Relaxed structures: I41/a SrAu2O4(110) on P6322 BaAl2O4(0001)

2 cells of SrAu2O4(110) on 4 of BaAl2O4(0001), with [1-10] along [1-100]; the film is strained by +2.8% and +1.6% in the plane and −2.1% along its normal. The learned potential PET-MAD placed the film on the substrate, for up to three pairs of terminations. DFT then relaxed up to 6 Å on each side of the interface, with the rest of the substrate held and the rest of the film rigid, and the same atoms of each slab alone.

The interface (40 Al, 36 Au, 20 Ba, 152 O and 18 Sr atoms), relaxed in r2SCAN+rVV10:
266
Lattice="0 8.9779 0 -10.3668 0 0 0 0 53.76" pbc="T T F"
O -7.767 1.495 6.591
O -2.584 1.495 6.591
O -10.359 5.984 6.591
O -5.176 5.984 6.591
Ba -5.188 -0.001 6.851
Ba -0.005 -0.001 6.851
Ba -7.78 4.488 6.851
Ba -2.596 4.488 6.851
Al -7.775 1.497 8.321
Al -2.592 1.497 8.321
Al -5.183 5.986 8.321
Al 0 5.986 8.321
O -7.008 0.008 8.906
O -1.825 0.008 8.906
O -9.453 1.577 8.897
O -4.269 1.577 8.897
O -6.871 2.909 8.903
O -1.687 2.909 8.903
O -9.6 4.497 8.906
O -4.417 4.497 8.906
O -6.861 6.066 8.897
O -1.678 6.066 8.897
O -9.462 7.398 8.903
O -4.279 7.398 8.903
Al -5.184 2.993 9.381
Al -0.001 2.993 9.381
Al -7.776 7.482 9.381
Al -2.593 7.482 9.381
Ba -5.184 0.001 11.12
Ba -0.001 0.001 11.12
O -5.183 2.989 11.121
O 0 2.989 11.121
Ba -7.776 4.49 11.12
Ba -2.592 4.49 11.12
O -7.775 7.478 11.121
O -2.591 7.478 11.121
Al -5.183 2.993 12.862
Al 0 2.993 12.862
Al -7.775 7.482 12.862
Al -2.592 7.482 12.862
O -8.544 0 13.339
O -3.361 0 13.339
O -6.095 1.579 13.339
O -0.911 1.579 13.339
O -8.687 2.91 13.339
O -3.503 2.91 13.339
O -5.952 4.489 13.339
O -0.769 4.489 13.339
O -8.687 6.068 13.339
O -3.503 6.068 13.339
O -6.095 7.399 13.339
O -0.911 7.399 13.339
Al -7.775 1.496 13.817
Al -2.592 1.496 13.817
Al -5.183 5.985 13.817
Al 0 5.985 13.817
Ba -5.183 0 15.556
Ba 0 0 15.556
O -7.775 1.496 15.556
O -2.592 1.496 15.556
Ba -7.775 4.489 15.556
Ba -2.592 4.489 15.556
O -5.183 5.985 15.556
O 0 5.985 15.556
Al -7.775 1.496 17.295
Al -2.592 1.496 17.295
Al -5.183 5.985 17.295
Al 0 5.985 17.295
O -7.006 0 17.773
O -1.823 0 17.773
O -9.455 1.579 17.773
O -4.272 1.579 17.773
O -6.864 2.91 17.773
O -1.68 2.91 17.773
O -9.598 4.489 17.773
O -4.415 4.489 17.773
O -6.864 6.068 17.773
O -1.68 6.068 17.773
O -9.455 7.399 17.773
O -4.272 7.399 17.773
Al -5.183 2.993 18.25
Al 0 2.993 18.25
Al -7.775 7.482 18.25
Al -2.592 7.482 18.25
Ba -5.183 0 19.989
Ba 0 0 19.989
O -5.183 2.993 19.989
O 0 2.993 19.989
Ba -7.775 4.489 19.989
Ba -2.592 4.489 19.989
O -7.775 7.482 19.989
O -2.592 7.482 19.989
Al -5.183 2.993 21.729
Al 0 2.993 21.729
Al -7.775 7.482 21.729
Al -2.592 7.482 21.729
O -8.544 0 22.206
O -3.361 0 22.206
O -6.095 1.579 22.206
O -0.911 1.579 22.206
O -8.687 2.91 22.206
O -3.503 2.91 22.206
O -5.952 4.489 22.206
O -0.769 4.489 22.206
O -8.687 6.068 22.206
O -3.503 6.068 22.206
O -6.095 7.399 22.206
O -0.911 7.399 22.206
Al -7.774 1.501 22.707
Al -2.62 1.495 22.685
Al -10.336 5.945 22.706
Al -5.185 6.004 22.689
Ba -7.653 4.431 24.311
Ba -2.552 4.472 24.317
O -2.892 1.545 24.425
O -10.046 5.422 24.361
O -5.306 6.122 24.432
Ba -10.273 0.19 24.462
O -7.859 1.599 24.481
Ba -5.218 8.96 24.488
Al -10.187 5.969 25.988
O -1.525 6.2 25.973
Al -2.582 1.707 26.108
Al -5.138 5.899 26.148
O -9.253 7.413 26.094
O -1.351 2.899 26.241
Al -7.608 1.586 26.254
O -4.332 4.399 26.388
O -1.949 0.077 26.507
O -6.987 8.963 26.551
O -6.423 2.744 26.704
O -6.846 6.054 26.774
O -4.116 7.168 26.763
Al -2.391 7.318 26.847
O -9.196 1.905 27.031
O -9.621 4.72 27.135
Al -7.836 7.573 27.103
O -3.939 1.649 27.245
Al -0.069 3.132 27.36
Al -4.911 3.235 27.59
Au -7.714 4.706 28.093
Au -2.809 0.198 28.38
O -1.885 7.427 28.591
O -8.518 7.77 28.727
O -5.926 4.324 28.842
O -3.586 3.66 28.851
O -0.73 3.01 29.126
Sr -8.89 1.137 29.343
Sr -3.974 6.004 29.344
O -8.557 3.727 29.612
O -5.949 7.635 29.732
Au -2.591 2.564 30.115
Au -10.296 4.633 30.124
O -3.47 8.638 30.148
Au -7.709 6.933 30.328
Au -5.237 0.414 30.399
O -1.696 5.425 30.735
O -6.997 1.188 30.861
O -4.338 2.118 31.027
O -9.503 6.244 30.994
Sr -6.406 3.641 31.286
Sr -1.243 7.886 31.274
O -1.674 1.524 31.627
O -9.561 0.591 31.651
O -4.322 5.215 31.688
O -6.919 6.076 31.965
Au -10.331 2.336 32.304
Au -7.749 0.147 32.418
Au -2.526 4.59 32.374
Au -5.137 6.896 32.44
O -8.565 3.158 32.874
O -3.343 7.685 32.888
O -0.751 4.005 33.086
O -5.937 8.611 33.156
Sr -3.802 1.236 33.409
Sr -9.026 5.679 33.45
O -5.926 2.849 33.739
O -0.743 7.338 33.739
O -3.355 3.72 33.997
O -8.539 8.209 33.997
Au -10.312 0.063 34.495
Au -7.723 2.309 34.493
Au -5.129 4.552 34.495
Au -2.54 6.798 34.493
O -1.719 0.895 34.992
O -6.902 5.384 34.992
O -9.514 1.764 35.251
O -4.331 6.253 35.251
Sr -1.243 3.431 35.565
Sr -6.426 7.92 35.565
O -4.328 0.611 35.875
O -9.512 5.1 35.875
O -6.906 1.479 36.136
O -1.722 5.968 36.136
Au -2.538 0.064 36.633
Au -5.131 2.308 36.635
Au -7.721 4.553 36.633
Au -10.314 6.797 36.635
O -3.355 3.14 37.127
O -8.538 7.629 37.127
O -5.934 4.004 37.394
O -0.75 8.493 37.394
Sr -9.014 1.185 37.702
Sr -3.831 5.674 37.702
O -0.743 2.849 38.016
O -5.926 7.338 38.016
O -8.539 3.72 38.275
O -3.355 8.209 38.275
Au -5.129 0.063 38.772
Au -2.54 2.309 38.77
Au -10.312 4.552 38.772
Au -7.723 6.798 38.77
O -6.902 0.895 39.27
O -1.719 5.384 39.27
O -4.331 1.764 39.528
O -9.514 6.253 39.528
Sr -6.426 3.431 39.843
Sr -1.243 7.92 39.843
O -9.512 0.611 40.152
O -4.328 5.1 40.152
O -1.722 1.479 40.413
O -6.906 5.968 40.413
Au -7.721 0.064 40.911
Au -10.314 2.308 40.912
Au -2.538 4.553 40.911
Au -5.131 6.797 40.912
O -8.538 3.14 41.405
O -3.355 7.629 41.405
O -0.75 4.004 41.671
O -5.934 8.493 41.671
Sr -3.848 1.157 42.014
Sr -9.032 5.646 42.014
O -5.953 2.795 42.283
O -0.77 7.284 42.283
O -3.363 3.684 42.499
O -8.547 8.173 42.499
Au -10.325 0.004 43.001
Au -5.142 4.493 43.001
Au -7.746 2.275 43.061
Au -2.562 6.764 43.061
O -1.75 0.768 43.462
O -6.933 5.257 43.462
O -9.546 1.714 43.761
O -4.362 6.203 43.761
Sr -1.318 3.37 44.176
Sr -6.501 7.859 44.176
O -4.304 0.693 44.47
O -9.488 5.181 44.47
O -6.981 1.45 44.734
O -1.798 5.939 44.734
Au -5.184 2.334 45.181
Au 0 6.822 45.181
Au -2.474 0.284 45.272
Au -7.657 4.773 45.272
O -3.425 3.153 45.434
O -8.608 7.642 45.434
O -5.941 4.028 45.947
O -0.757 8.517 45.947
Sr -9.123 0.873 46.108
Sr -3.94 5.362 46.108
O -0.737 2.467 46.473
O -5.921 6.956 46.473
Au -9.89 3.75 47.087
Au -4.707 8.239 47.087
O -3.097 0.219 47.157
O -8.281 4.708 47.157

The strained slab of I41/a SrAu2O4(110) alone (36 Au, 72 O and 18 Sr atoms), relaxed in r2SCAN+rVV10:
126
Lattice="0 8.9779 0 -10.3668 0 0 0 0 32" pbc="T T F"
O -3.876 3.428 6.775
Au -7.119 4.003 6.795
O -9.059 7.918 6.775
Au -1.935 8.493 6.795
O -9.076 3.902 6.877
O -3.892 8.389 6.88
O -5.146 3.903 7.347
O -10.329 8.392 7.347
Sr -9.149 1.5 7.384
O -1.056 3.06 7.362
Sr -3.965 5.988 7.385
O -6.24 7.55 7.363
Au -5.333 0.216 8.049
Au -0.15 4.705 8.048
Au -2.752 2.474 8.229
Au -7.935 6.963 8.228
O -6.992 1.047 8.844
O -1.808 5.536 8.844
O -9.59 6.206 9.05
O -4.406 1.717 9.05
Sr -6.246 3.456 9.556
Sr -1.062 7.945 9.556
O -9.53 0.71 9.731
O -4.346 5.199 9.731
O -1.734 1.58 9.766
O -6.917 6.069 9.766
Au -10.352 2.408 10.408
Au -5.168 6.897 10.408
Au -7.746 0.139 10.467
Au -2.563 4.628 10.467
O -8.557 3.174 10.966
O -3.374 7.663 10.966
O -0.773 4.078 11.181
O -5.956 8.567 11.181
Sr -3.814 1.187 11.491
Sr -8.998 5.676 11.491
O -5.922 2.849 11.84
O -0.739 7.338 11.84
O -3.351 3.719 12.098
O -8.534 8.208 12.098
Au -10.308 0.063 12.596
Au -7.719 2.309 12.594
Au -5.125 4.552 12.596
Au -2.535 6.797 12.594
O -1.714 0.894 13.093
O -6.898 5.383 13.093
O -9.51 1.764 13.352
O -4.326 6.253 13.352
Sr -1.239 3.431 13.666
Sr -6.422 7.92 13.666
O -4.324 0.61 13.976
O -9.507 5.099 13.976
O -6.902 1.478 14.237
O -1.718 5.967 14.237
Au -2.534 0.063 14.734
Au -5.127 2.307 14.736
Au -7.717 4.552 14.734
Au -10.31 6.796 14.736
O -3.35 3.14 15.228
O -8.534 7.629 15.228
O -5.93 4.003 15.495
O -0.746 8.492 15.495
Sr -9.01 1.184 15.803
Sr -3.826 5.673 15.803
O -0.739 2.849 16.117
O -5.922 7.338 16.117
O -8.534 3.719 16.376
O -3.351 8.208 16.376
Au -5.125 0.063 16.873
Au -2.535 2.309 16.872
Au -10.308 4.552 16.873
Au -7.719 6.797 16.872
O -6.898 0.894 17.371
O -1.714 5.383 17.371
O -4.326 1.764 17.63
O -9.51 6.253 17.63
Sr -6.422 3.431 17.944
Sr -1.239 7.92 17.944
O -9.507 0.61 18.253
O -4.324 5.099 18.253
O -1.718 1.478 18.515
O -6.902 5.967 18.515
Au -7.717 0.063 19.012
Au -10.31 2.307 19.013
Au -2.534 4.552 19.012
Au -5.127 6.796 19.013
O -8.534 3.14 19.506
O -3.35 7.629 19.506
O -0.746 4.003 19.772
O -5.93 8.492 19.772
Sr -3.844 1.156 20.115
Sr -9.027 5.645 20.115
O -5.949 2.795 20.385
O -0.766 7.284 20.385
O -3.359 3.684 20.601
O -8.542 8.173 20.601
Au -10.321 0.003 21.102
Au -5.138 4.492 21.102
Au -7.742 2.275 21.163
Au -2.558 6.763 21.163
O -1.746 0.768 21.563
O -6.929 5.256 21.563
O -9.541 1.713 21.862
O -4.358 6.202 21.862
Sr -1.314 3.369 22.277
Sr -6.497 7.859 22.277
O -4.3 0.692 22.572
O -9.483 5.181 22.572
O -6.977 1.449 22.835
O -1.793 5.938 22.835
Au -5.179 2.333 23.282
Au -10.363 6.822 23.282
Au -2.469 0.283 23.373
Au -7.653 4.772 23.373
O -3.42 3.153 23.535
O -8.604 7.642 23.535
O -5.937 4.027 24.048
O -0.753 8.516 24.048
Sr -9.119 0.873 24.209
Sr -3.936 5.362 24.209
O -0.733 2.466 24.574
O -5.916 6.955 24.574
Au -9.886 3.749 25.188
Au -4.702 8.238 25.188
O -3.093 0.218 25.258
O -8.276 4.707 25.258

The interface (40 Al, 36 Au, 20 Ba, 152 O and 18 Sr atoms), relaxed in r2SCAN+rVV10:
266
Lattice="0 8.9779 0 -10.3668 0 0 0 0 53.76" pbc="T T F"
Al -7.782 1.495 6.607
Al -2.598 1.495 6.607
Al -5.19 5.984 6.607
Al -0.007 5.984 6.607
O -7.034 0.004 6.825
O -1.85 0.004 6.825
O -9.448 1.592 6.817
O -4.264 1.592 6.817
O -6.867 2.888 6.837
O -1.684 2.888 6.837
O -9.625 4.493 6.825
O -4.442 4.493 6.825
O -6.856 6.081 6.817
O -1.673 6.081 6.817
O -9.459 7.376 6.837
O -4.275 7.376 6.837
Al -5.188 2.991 7.257
Al -0.005 2.991 7.257
Al -7.78 7.48 7.257
Al -2.597 7.48 7.257
Ba -5.188 -0.001 8.991
Ba -0.004 -0.001 8.991
O -10.363 2.99 9.007
O -5.179 2.99 9.007
Ba -7.78 4.488 8.991
Ba -2.596 4.488 8.991
O -7.771 7.479 9.007
O -2.587 7.479 9.007
Al -5.183 2.993 10.745
Al 0 2.993 10.745
Al -7.775 7.482 10.745
Al -2.592 7.482 10.745
O -8.544 0 11.223
O -3.361 0 11.223
O -6.095 1.579 11.223
O -0.911 1.579 11.223
O -8.687 2.91 11.223
O -3.503 2.91 11.223
O -5.952 4.489 11.223
O -0.769 4.489 11.223
O -8.687 6.068 11.223
O -3.503 6.068 11.223
O -6.095 7.399 11.223
O -0.911 7.399 11.223
Al -7.775 1.496 11.7
Al -2.592 1.496 11.7
Al -5.183 5.985 11.7
Al 0 5.985 11.7
Ba -5.183 0 13.44
Ba 0 0 13.44
O -7.775 1.496 13.44
O -2.592 1.496 13.44
Ba -7.775 4.489 13.44
Ba -2.592 4.489 13.44
O -5.183 5.985 13.44
O 0 5.985 13.44
Al -7.775 1.496 15.179
Al -2.592 1.496 15.179
Al -5.183 5.985 15.179
Al 0 5.985 15.179
O -7.006 0 15.656
O -1.823 0 15.656
O -9.455 1.579 15.656
O -4.272 1.579 15.656
O -6.864 2.91 15.656
O -1.68 2.91 15.656
O -9.598 4.489 15.656
O -4.415 4.489 15.656
O -6.864 6.068 15.656
O -1.68 6.068 15.656
O -9.455 7.399 15.656
O -4.272 7.399 15.656
Al -5.183 2.993 16.134
Al 0 2.993 16.134
Al -7.775 7.482 16.134
Al -2.592 7.482 16.134
Ba -5.183 0 17.873
Ba 0 0 17.873
O -5.183 2.993 17.873
O 0 2.993 17.873
Ba -7.775 4.489 17.873
Ba -2.592 4.489 17.873
O -7.775 7.482 17.873
O -2.592 7.482 17.873
Al -5.183 2.993 19.612
Al 0 2.993 19.612
Al -7.775 7.482 19.612
Al -2.592 7.482 19.612
O -8.544 0 20.09
O -3.361 0 20.09
O -6.095 1.579 20.09
O -0.911 1.579 20.09
O -8.687 2.91 20.09
O -3.503 2.91 20.09
O -5.952 4.489 20.09
O -0.769 4.489 20.09
O -8.687 6.068 20.09
O -3.503 6.068 20.09
O -6.095 7.399 20.09
O -0.911 7.399 20.09
Al -7.775 1.496 20.567
Al -2.592 1.496 20.567
Al -5.183 5.985 20.567
Al 0 5.985 20.567
Ba -5.209 0.006 22.262
O -7.799 1.312 22.301
O -2.553 1.607 22.313
Ba -7.853 4.471 22.288
Ba -2.586 4.484 22.293
O -0.008 5.947 22.312
O -5.048 6.214 22.3
Ba -0.062 8.935 22.309
Al -7.885 1.4 24.038
Al -5.161 5.976 24.016
Al -2.672 1.484 24.059
Al -0.065 5.906 24.062
O -4.523 4.369 24.242
O -7.003 2.877 24.344
O -4.397 1.539 24.41
O -6.87 5.99 24.37
O -1.954 8.914 24.4
O -9.582 1.505 24.467
O -9.757 4.35 24.514
O -1.738 6.063 24.52
O -9.392 7.233 24.547
O -7.12 8.957 24.741
O -1.828 2.814 24.812
Al -5.332 2.958 24.872
O -4.297 7.177 24.957
Al -0.122 2.867 25.136
Al -7.712 7.343 25.062
Al -2.552 7.483 25.187
Ba -7.902 4.363 26.405
O -5.452 3.059 26.617
Ba -3.249 4.75 26.63
Ba -10.08 8.688 26.66
Ba -5.105 0.423 26.788
O -7.805 6.981 26.811
O -10.021 2.814 26.867
O -2.215 7.596 26.901
Au -6.191 6.513 28.002
Au -0.853 2.188 28.355
O -7.014 0.479 28.514
O -1.937 3.938 28.479
O -4.479 6.105 28.823
O -9.819 0.899 28.872
Sr -7.846 2.577 29.296
O -7.296 5.389 29.32
Sr -2.523 7.627 29.267
O -4.485 0.228 29.447
O -9.746 4.549 29.507
O -1.967 1.192 29.723
Au -8.936 6.301 30.056
Au -6.288 8.598 30.118
Au -3.765 1.951 30.182
Au -1.159 4.044 30.315
O -5.582 2.676 30.681
O -0.302 7.116 30.689
O -8.081 7.979 30.807
O -2.981 3.576 31.037
Sr -5.001 5.187 31.176
Sr -10.239 0.629 31.303
O -2.922 6.807 31.62
O -8.17 2.345 31.669
O -5.506 7.698 31.779
O -0.347 3.371 32.032
Au -6.34 1.79 32.333
Au -1.115 6.284 32.346
Au -3.745 8.513 32.33
Au -8.897 4.099 32.389
O -1.968 0.358 32.835
O -7.089 4.871 32.814
O -4.547 1.234 33.054
O -9.67 5.805 33.096
Sr -2.449 2.899 33.432
Sr -7.584 7.397 33.361
O -9.697 0.055 33.703
O -4.513 4.544 33.703
O -7.125 0.925 33.962
O -1.942 5.415 33.962
Au -8.899 1.758 34.459
Au -6.31 4.004 34.458
Au -3.716 6.247 34.459
Au -1.127 8.493 34.458
O -0.306 2.589 34.957
O -5.489 7.078 34.957
O -8.101 3.459 35.215
O -2.917 7.948 35.215
Sr -5.013 0.637 35.53
Sr -10.197 5.126 35.53
O -2.915 2.305 35.839
O -8.098 6.794 35.839
O -5.493 3.173 36.1
O -0.309 7.662 36.1
Au -1.125 1.758 36.598
Au -3.718 4.002 36.599
Au -6.308 6.247 36.598
Au -8.901 8.491 36.599
O -7.125 0.346 37.092
O -1.942 4.835 37.092
O -9.704 1.21 37.358
O -4.521 5.699 37.358
Sr -7.601 2.879 37.666
Sr -2.417 7.368 37.666
O -4.513 0.055 37.981
O -9.697 4.544 37.981
O -1.942 0.925 38.239
O -7.125 5.415 38.239
Au -3.716 1.758 38.737
Au -1.127 4.004 38.735
Au -8.899 6.247 38.737
Au -6.31 8.493 38.735
O -5.489 2.589 39.234
O -0.306 7.078 39.234
O -2.917 3.459 39.493
O -8.101 7.948 39.493
Sr -10.197 0.637 39.807
Sr -5.013 5.126 39.807
O -8.098 2.305 40.117
O -2.915 6.794 40.117
O -0.309 3.173 40.378
O -5.493 7.662 40.378
Au -6.308 1.758 40.875
Au -8.901 4.002 40.877
Au -1.125 6.247 40.875
Au -3.718 8.491 40.877
O -1.942 0.346 41.369
O -7.125 4.835 41.369
O -4.521 1.21 41.636
O -9.704 5.699 41.636
Sr -2.435 2.851 41.978
Sr -7.619 7.34 41.978
O -9.724 0.001 42.248
O -4.54 4.49 42.248
O -7.134 0.89 42.464
O -1.95 5.379 42.464
Au -8.912 1.698 42.965
Au -6.333 3.97 43.026
Au -3.729 6.187 42.965
Au -1.149 8.459 43.026
O -0.337 2.463 43.426
O -5.52 6.952 43.426
O -8.133 3.409 43.725
O -2.949 7.897 43.725
Sr -5.088 0.576 44.141
Sr -10.272 5.065 44.141
O -2.891 2.387 44.435
O -8.075 6.876 44.435
O -5.568 3.144 44.698
O -0.384 7.633 44.698
Au -3.771 4.028 45.145
Au -8.954 8.517 45.145
Au -1.06 1.978 45.236
Au -6.244 6.468 45.236
O -7.195 0.359 45.399
O -2.011 4.848 45.399
O -9.711 1.234 45.911
O -4.528 5.723 45.911
Sr -7.71 2.568 46.073
Sr -2.527 7.057 46.073
O -9.691 4.161 46.437
O -4.508 8.65 46.437
Au -3.293 0.956 47.051
O -1.684 1.913 47.121
Au -8.477 5.445 47.051
O -6.867 6.402 47.121
